Relaxed structures from a DFT study of W(CO)6 adsorbed on bare α-Al2O3(0001)

They can include metastable forms and reference structures, such as a clean host or a free molecule. Learned potentials proposed many of the starting structures, and made any amorphous part.

A slab (Al56C6O90W), relaxed in r2SCAN+rVV10 with the first 35 atoms held:
153
Lattice="12.5758 0 0 -6.2879 10.891 0 0 0 28" pbc="T T F"
Al 0.001 0 5
Al 8.085 1.556 5
Al 3.594 3.112 5
Al -0.897 4.668 5
Al 7.187 6.224 5
Al 2.696 7.78 5
Al -1.796 9.335 5
O 11.002 0.59 5.137
O 1.299 1.069 5.137
O 3.871 1.453 5.137
O 6.511 2.146 5.137
O 9.383 2.625 5.137
O -0.621 3.009 5.137
O 2.019 3.702 5.137
O 4.892 4.181 5.137
O 7.464 4.565 5.137
O -2.472 5.258 5.137
O 0.401 5.737 5.137
O 2.972 6.121 5.137
O 5.612 6.814 5.137
O -4.091 7.293 5.137
O -1.519 7.677 5.137
O 1.121 8.369 5.137
O 3.994 8.848 5.137
O 6.565 9.233 5.137
O -3.37 9.925 5.137
O -0.498 10.404 5.137
O 2.074 10.789 5.137
Al 5.391 1.038 6.002
Al 0.899 2.594 6.002
Al 8.984 4.149 6.002
Al 4.492 5.705 6.002
Al 0.001 7.261 6.002
Al -4.49 8.817 6.002
Al 3.594 10.373 6.002
Al 2.695 0.52 6.284
Al 10.78 2.075 6.284
Al 6.29 3.631 6.284
Al 1.797 5.186 6.284
Al -2.695 6.741 6.284
Al 5.39 8.299 6.284
Al 0.901 9.854 6.283
O 4.276 0.061 7.285
O 6.789 0.562 7.28
O 9.595 0.931 7.278
O -0.212 1.621 7.278
O 2.302 2.116 7.281
O 5.1 2.491 7.284
O 7.867 3.172 7.282
O 10.382 3.673 7.278
O 0.611 4.049 7.282
O 3.38 4.731 7.28
O 5.892 5.229 7.279
O 8.696 5.603 7.281
O -1.11 6.288 7.28
O 1.404 6.786 7.284
O 4.205 7.155 7.28
O 6.972 7.839 7.284
O -3.087 8.34 7.285
O -0.288 8.715 7.285
O 2.479 9.396 7.281
O 4.998 9.894 7.282
O -4.778 10.266 7.28
Al 0.002 0.006 8.173
Al 8.089 1.553 8.173
Al 3.589 3.116 8.177
Al -0.902 4.666 8.173
Al 7.186 6.218 8.177
Al 2.701 7.782 8.177
Al -1.796 9.336 8.181
Al 5.39 1.04 8.575
Al 0.898 2.595 8.596
Al 8.983 4.147 8.596
Al 4.492 5.705 8.576
Al 0.004 7.26 8.575
Al -4.493 8.815 8.575
Al 3.596 10.373 8.596
O 8.368 0.108 9.47
O 11.184 0.484 9.468
O 1.114 0.97 9.47
O 3.887 1.658 9.485
O 6.677 2.03 9.485
O 9.2 2.521 9.468
O -0.62 3.221 9.468
O 2.202 3.592 9.468
O 4.709 4.096 9.486
O 7.468 4.778 9.468
O -2.293 5.147 9.47
O 0.217 5.651 9.485
O 2.991 6.322 9.486
O 5.778 6.697 9.486
O 8.3 7.204 9.485
O -1.498 7.88 9.488
O 1.29 8.253 9.485
O 3.808 8.745 9.468
O 6.583 9.435 9.485
O -3.205 9.806 9.488
O -0.684 10.321 9.488
Al 2.684 0.528 10.479
Al 10.78 2.075 10.468
Al 6.299 3.633 10.477
Al 1.794 5.177 10.477
Al -2.695 6.728 10.479
Al 5.384 8.306 10.477
Al 0.913 9.86 10.479
Al -0.009 0.014 10.751
Al 8.102 1.558 10.751
Al 3.587 3.112 10.758
Al -0.904 4.653 10.75
Al 7.19 6.218 10.758
Al 2.699 7.785 10.758
Al -1.796 9.335 10.766
O 6.979 0.453 11.63
O 9.613 1.134 11.628
O -0.397 1.534 11.628
O 2.466 2.008 11.618
O 5.114 2.701 11.621
O 7.698 3.083 11.611
O -2.027 3.556 11.628
O 0.618 4.24 11.611
O 3.189 4.633 11.63
O 6.073 5.113 11.63
O 8.708 5.799 11.619
O -1.299 6.178 11.63
O 1.58 6.669 11.621
O 4.215 7.37 11.63
O 6.783 7.745 11.621
O -2.914 8.221 11.624
O -0.271 8.924 11.624
O 2.303 9.309 11.618
O 5.16 9.793 11.611
O -4.778 10.484 11.63
O -2.201 10.861 11.624
Al 5.394 1.038 11.672
Al 4.492 5.705 11.686
Al 0 7.258 11.672
Al -4.493 8.819 11.672
Al 0.905 2.595 11.902
Al 8.979 4.153 11.903
Al 3.593 10.367 11.903
O 0.718 2.607 14.007
O 9.067 3.98 14.008
O 3.698 10.522 14.006
C 10.276 0.516 14.684
C -0.193 2.413 14.685
C 9.689 3.287 14.686
W 10.784 2.07 15.871
C 11.924 0.806 17.048
C 9.123 1.715 17.054
C -1.267 3.684 17.056
O -0.021 0.106 17.687
O 8.204 1.521 17.697
O -0.975 4.576 17.699

A slab (Al56C6O90W), relaxed in r2SCAN+rVV10 with the first 35 atoms held:
153
Lattice="12.5758 0 0 -6.2879 10.891 0 0 0 28" pbc="T T F"
Al 0.001 0 5
Al 8.085 1.556 5
Al 3.594 3.112 5
Al -0.897 4.668 5
Al 7.187 6.224 5
Al 2.696 7.78 5
Al -1.796 9.335 5
O 11.002 0.59 5.137
O 1.299 1.069 5.137
O 3.871 1.453 5.137
O 6.511 2.146 5.137
O 9.383 2.625 5.137
O -0.621 3.009 5.137
O 2.019 3.702 5.137
O 4.892 4.181 5.137
O 7.464 4.565 5.137
O -2.472 5.258 5.137
O 0.401 5.737 5.137
O 2.972 6.121 5.137
O 5.612 6.814 5.137
O -4.091 7.293 5.137
O -1.519 7.677 5.137
O 1.121 8.369 5.137
O 3.994 8.848 5.137
O 6.565 9.233 5.137
O -3.37 9.925 5.137
O -0.498 10.404 5.137
O 2.074 10.789 5.137
Al 5.391 1.038 6.002
Al 0.899 2.594 6.002
Al 8.984 4.149 6.002
Al 4.492 5.705 6.002
Al 0.001 7.261 6.002
Al -4.49 8.817 6.002
Al 3.594 10.373 6.002
Al 2.695 0.518 6.284
Al 10.78 2.075 6.284
Al 6.29 3.632 6.284
Al 1.798 5.187 6.284
Al -2.696 6.742 6.284
Al 5.391 8.297 6.284
Al 0.899 9.854 6.283
O 4.28 0.064 7.28
O 6.795 0.561 7.284
O 9.594 0.93 7.28
O -0.215 1.616 7.285
O 2.302 2.118 7.285
O 5.103 2.488 7.281
O 7.869 3.172 7.282
O 10.386 3.67 7.282
O 0.61 4.047 7.285
O 3.376 4.73 7.282
O 5.891 5.229 7.277
O 8.697 5.599 7.278
O -1.111 6.287 7.281
O 1.399 6.786 7.28
O 4.203 7.159 7.282
O 6.973 7.844 7.278
O -3.087 8.34 7.281
O -0.288 8.716 7.284
O 2.479 9.395 7.284
O 4.993 9.897 7.281
O -4.777 10.271 7.282
Al 8.09 1.558 8.177
Al 3.598 3.116 8.177
Al -0.903 4.67 8.177
Al 7.187 6.224 8.168
Al 2.694 7.774 8.177
Al -1.8 9.339 8.177
Al 6.29 10.886 8.177
Al 5.393 1.038 8.574
Al 0.899 2.593 8.577
Al 8.98 4.15 8.596
Al 4.494 5.707 8.596
Al -0.001 7.263 8.575
Al -4.49 8.814 8.596
Al 3.593 10.37 8.575
O 8.381 0.099 9.486
O 11.165 0.47 9.489
O 1.113 0.98 9.484
O 3.892 1.655 9.489
O 6.678 2.03 9.486
O 9.197 2.522 9.467
O -0.605 3.215 9.484
O 2.189 3.585 9.483
O 4.707 4.081 9.47
O 7.465 4.776 9.467
O -2.293 5.147 9.471
O 0.215 5.655 9.489
O 2.976 6.334 9.467
O 5.794 6.707 9.467
O 8.302 7.189 9.467
O -1.503 7.88 9.486
O 1.285 8.253 9.486
O 3.809 8.761 9.486
O 6.571 9.443 9.471
O -3.188 9.815 9.468
O -0.681 10.32 9.486
Al 2.694 0.51 10.478
Al 10.773 2.081 10.478
Al 6.292 3.647 10.474
Al 1.806 5.19 10.478
Al -2.71 6.737 10.474
Al 5.402 8.287 10.474
Al 0.899 9.854 10.483
Al 7.187 6.224 10.742
Al 8.087 1.57 10.758
Al 3.6 3.121 10.759
Al -0.909 4.669 10.759
Al 2.706 7.771 10.758
Al -1.809 9.33 10.758
Al -6.283 10.881 10.759
O 6.971 0.452 11.623
O 9.603 1.148 11.629
O -0.401 1.52 11.621
O 2.479 2.004 11.621
O 5.118 2.707 11.632
O 7.69 3.095 11.613
O -2.026 3.562 11.619
O 0.619 4.256 11.621
O 3.2 4.642 11.618
O 6.064 5.127 11.626
O 8.699 5.8 11.626
O -1.309 6.191 11.633
O 1.583 6.67 11.629
O 4.225 7.353 11.613
O 6.798 7.745 11.626
O -2.931 8.224 11.613
O -0.283 8.922 11.623
O 2.297 9.297 11.623
O 5.175 9.774 11.632
O -4.766 10.467 11.619
O -2.201 10.854 11.629
Al 5.389 1.039 11.67
Al 0.899 2.593 11.691
Al 0.001 7.259 11.67
Al 3.596 10.374 11.67
Al 8.987 4.146 11.904
Al 4.488 5.704 11.903
Al -4.49 8.821 11.904
O 8.829 4.254 14.008
O 4.654 5.783 14.007
O -4.507 8.631 14.009
C 8.23 4.965 14.688
C 5.57 5.944 14.686
C 7.749 7.757 14.688
W 7.182 6.222 15.873
C 6.586 4.629 17.052
C -3.72 6.504 17.057
C 6.097 7.532 17.052
O 6.256 3.747 17.691
O -2.794 6.659 17.699
O 5.496 8.257 17.692

A slab (Al56C6O90W), relaxed in r2SCAN+rVV10 with the first 35 atoms held:
153
Lattice="12.5758 0 0 -6.2879 10.891 0 0 0 28" pbc="T T F"
Al 0.001 0 5
Al 8.085 1.556 5
Al 3.594 3.112 5
Al -0.897 4.668 5
Al 7.187 6.224 5
Al 2.696 7.78 5
Al -1.796 9.335 5
O 11.002 0.59 5.137
O 1.299 1.069 5.137
O 3.871 1.453 5.137
O 6.511 2.146 5.137
O 9.383 2.625 5.137
O -0.621 3.009 5.137
O 2.019 3.702 5.137
O 4.892 4.181 5.137
O 7.464 4.565 5.137
O -2.472 5.258 5.137
O 0.401 5.737 5.137
O 2.972 6.121 5.137
O 5.612 6.814 5.137
O -4.091 7.293 5.137
O -1.519 7.677 5.137
O 1.121 8.369 5.137
O 3.994 8.848 5.137
O 6.565 9.233 5.137
O -3.37 9.925 5.137
O -0.498 10.404 5.137
O 2.074 10.789 5.137
Al 5.391 1.038 6.002
Al 0.899 2.594 6.002
Al 8.984 4.149 6.002
Al 4.492 5.705 6.002
Al 0.001 7.261 6.002
Al -4.49 8.817 6.002
Al 3.594 10.373 6.002
Al 2.695 0.52 6.284
Al 10.78 2.075 6.285
Al 6.29 3.631 6.284
Al 1.797 5.186 6.284
Al -2.695 6.741 6.284
Al 5.39 8.299 6.284
Al 0.901 9.854 6.284
O 4.276 0.061 7.286
O 6.789 0.562 7.28
O 9.595 0.931 7.278
O -0.213 1.621 7.278
O 2.302 2.116 7.282
O 5.1 2.491 7.284
O 7.867 3.173 7.283
O 10.382 3.673 7.278
O 0.611 4.049 7.283
O 3.38 4.731 7.28
O 5.892 5.229 7.28
O 8.696 5.603 7.282
O -1.111 6.288 7.28
O 1.405 6.786 7.284
O 4.205 7.155 7.28
O 6.972 7.839 7.284
O -3.087 8.34 7.285
O -0.288 8.715 7.285
O 2.479 9.396 7.282
O 4.998 9.894 7.283
O -4.778 10.266 7.28
Al 0.002 0.005 8.173
Al 8.089 1.553 8.173
Al 3.589 3.115 8.177
Al -0.902 4.666 8.173
Al 7.186 6.218 8.177
Al 2.701 7.782 8.177
Al -1.795 9.336 8.182
Al 5.39 1.04 8.575
Al 0.898 2.595 8.596
Al 8.983 4.147 8.597
Al 4.492 5.705 8.576
Al 0.004 7.26 8.575
Al -4.493 8.815 8.575
Al 3.596 10.373 8.596
O 8.368 0.107 9.47
O 11.185 0.484 9.468
O 1.114 0.97 9.47
O 3.887 1.658 9.485
O 6.677 2.03 9.485
O 9.2 2.52 9.468
O -0.62 3.221 9.468
O 2.202 3.592 9.468
O 4.709 4.096 9.486
O 7.467 4.778 9.468
O -2.293 5.147 9.47
O 0.217 5.652 9.486
O 2.99 6.322 9.486
O 5.778 6.697 9.486
O 8.3 7.204 9.485
O -1.498 7.88 9.489
O 1.29 8.253 9.485
O 3.808 8.745 9.468
O 6.584 9.434 9.485
O -3.204 9.806 9.489
O -0.684 10.321 9.489
Al 2.684 0.528 10.48
Al 10.78 2.075 10.468
Al 6.299 3.632 10.477
Al 1.794 5.176 10.477
Al -2.695 6.727 10.48
Al 5.384 8.306 10.477
Al 0.913 9.86 10.48
Al -0.009 0.014 10.751
Al 8.102 1.558 10.75
Al 3.587 3.112 10.758
Al -0.904 4.652 10.751
Al 7.19 6.218 10.758
Al 2.7 7.785 10.758
Al -1.796 9.335 10.766
O 6.979 0.453 11.631
O 9.613 1.133 11.628
O -0.397 1.535 11.628
O 2.466 2.008 11.618
O 5.114 2.701 11.622
O 7.699 3.083 11.611
O -2.027 3.556 11.628
O 0.618 4.24 11.611
O 3.189 4.632 11.631
O 6.073 5.113 11.631
O 8.707 5.798 11.619
O -1.299 6.178 11.631
O 1.581 6.668 11.622
O 4.215 7.37 11.631
O 6.783 7.745 11.622
O -2.914 8.221 11.624
O -0.271 8.924 11.624
O 2.303 9.309 11.618
O 5.161 9.793 11.611
O -4.778 10.484 11.631
O -2.201 10.861 11.624
Al 5.394 1.038 11.673
Al 4.492 5.705 11.687
Al 0 7.257 11.672
Al -4.493 8.819 11.673
Al 0.905 2.595 11.904
Al 8.979 4.153 11.905
Al 3.593 10.366 11.904
O 0.718 2.612 14.006
O 9.061 3.978 14.008
O 3.701 10.517 14.004
C 10.279 0.513 14.679
C -0.195 2.417 14.682
C 9.684 3.284 14.685
W 10.783 2.068 15.865
C 11.934 0.802 17.031
C 9.12 1.697 17.042
C -1.276 3.686 17.049
O -0.001 0.098 17.655
O 8.196 1.49 17.674
O -0.988 4.584 17.686

A slab (Al56C6O90W), relaxed in r2SCAN+rVV10 with the first 35 atoms held:
153
Lattice="12.5758 0 0 -6.2879 10.891 0 0 0 28" pbc="T T F"
Al 0.001 0 5
Al 8.085 1.556 5
Al 3.594 3.112 5
Al -0.897 4.668 5
Al 7.187 6.224 5
Al 2.696 7.78 5
Al -1.796 9.335 5
O 11.002 0.59 5.137
O 1.299 1.069 5.137
O 3.871 1.453 5.137
O 6.511 2.146 5.137
O 9.383 2.625 5.137
O -0.621 3.009 5.137
O 2.019 3.702 5.137
O 4.892 4.181 5.137
O 7.464 4.565 5.137
O -2.472 5.258 5.137
O 0.401 5.737 5.137
O 2.972 6.121 5.137
O 5.612 6.814 5.137
O -4.091 7.293 5.137
O -1.519 7.677 5.137
O 1.121 8.369 5.137
O 3.994 8.848 5.137
O 6.565 9.233 5.137
O -3.37 9.925 5.137
O -0.498 10.404 5.137
O 2.074 10.789 5.137
Al 5.391 1.038 6.002
Al 0.899 2.594 6.002
Al 8.984 4.149 6.002
Al 4.492 5.705 6.002
Al 0.001 7.261 6.002
Al -4.49 8.817 6.002
Al 3.594 10.373 6.002
Al 2.696 0.52 6.28
Al 10.781 2.075 6.285
Al 6.291 3.633 6.285
Al 1.797 5.19 6.285
Al -2.694 6.741 6.279
Al 5.387 8.296 6.282
Al 0.902 9.855 6.284
O 4.272 0.068 7.291
O 6.792 0.562 7.28
O 9.597 0.937 7.282
O -0.21 1.619 7.285
O 2.3 2.121 7.285
O 5.098 2.481 7.286
O 7.871 3.176 7.277
O 10.383 3.677 7.274
O 0.623 4.047 7.293
O 3.368 4.733 7.285
O 5.891 5.229 7.277
O 8.693 5.603 7.279
O -1.113 6.285 7.28
O 1.4 6.789 7.279
O 4.203 7.16 7.282
O 6.974 7.841 7.276
O -3.086 8.333 7.269
O -0.282 8.71 7.274
O 2.483 9.398 7.284
O 4.997 9.894 7.281
O -4.778 10.268 7.278
Al 3.591 3.119 8.146
Al 8.085 1.562 8.175
Al -0.898 4.668 8.167
Al 7.181 6.217 8.178
Al 2.693 7.778 8.185
Al -1.781 9.321 8.16
Al 6.288 10.888 8.167
Al 5.402 1.039 8.607
Al 0.892 2.609 8.623
Al 8.982 4.158 8.58
Al 4.492 5.727 8.61
Al 0.009 7.26 8.587
Al -4.505 8.787 8.56
Al 3.596 10.374 8.584
O -0.635 3.236 9.449
O 4.722 4.077 9.432
O -3.187 9.769 9.422
O 8.379 0.113 9.471
O 11.192 0.486 9.466
O 1.149 0.984 9.476
O 3.824 1.683 9.507
O 6.692 2.052 9.461
O 9.2 2.549 9.483
O 7.477 4.775 9.477
O -2.307 5.154 9.482
O 0.223 5.648 9.475
O 2.967 6.337 9.47
O 5.804 6.722 9.46
O 8.303 7.2 9.475
O -1.498 7.886 9.482
O 1.291 8.263 9.49
O 3.818 8.763 9.487
O 6.599 9.452 9.485
O -0.688 10.298 9.456
O 2.203 3.553 9.556
Al 2.725 0.406 10.28
Al 10.785 2.089 10.45
Al 6.295 3.64 10.479
Al 1.797 5.184 10.516
Al -2.702 6.762 10.477
Al 5.393 8.298 10.488
Al 0.903 9.872 10.478
Al 3.673 3.224 10.694
Al -0.897 4.692 10.727
Al 0.019 0.05 10.754
Al 8.069 1.561 10.757
Al 7.169 6.233 10.761
Al 2.715 7.769 10.771
Al -1.771 9.363 10.757
O 4.066 0.054 11.538
O 6.933 0.462 11.583
O 9.606 1.151 11.608
O -0.394 1.56 11.586
O 5.081 2.681 11.606
O 7.683 3.09 11.631
O -1.993 3.573 11.645
O 0.598 4.269 11.604
O 3.223 4.667 11.607
O 6.036 5.127 11.589
O 8.701 5.819 11.621
O -1.304 6.215 11.612
O 1.577 6.682 11.645
O 4.233 7.348 11.628
O 6.803 7.775 11.629
O -2.922 8.274 11.609
O -0.278 8.945 11.644
O 2.308 9.312 11.62
O 5.196 9.811 11.623
O -4.713 10.557 11.583
Al 8.992 4.159 11.74
Al 0 7.279 11.749
Al -4.495 8.873 11.746
Al 3.608 10.383 11.75
Al 5.389 1.042 12.025
Al 4.504 5.719 12.078
Al 0.523 2.751 12.363
O 2.316 2.298 12.677
O 5.463 1.089 13.935
C 2.089 2.6 13.936
O 4.533 5.441 13.988
O 0.816 2.791 14.156
C 4.79 1.787 14.617
C 4.194 4.497 14.615
W 3.539 2.917 15.584
C 2.649 1.209 16.38
C 2.016 4.104 16.403
O 2.145 0.259 16.752
O 1.188 4.763 16.816
C 4.763 3.206 17.192
O 5.47 3.365 18.079
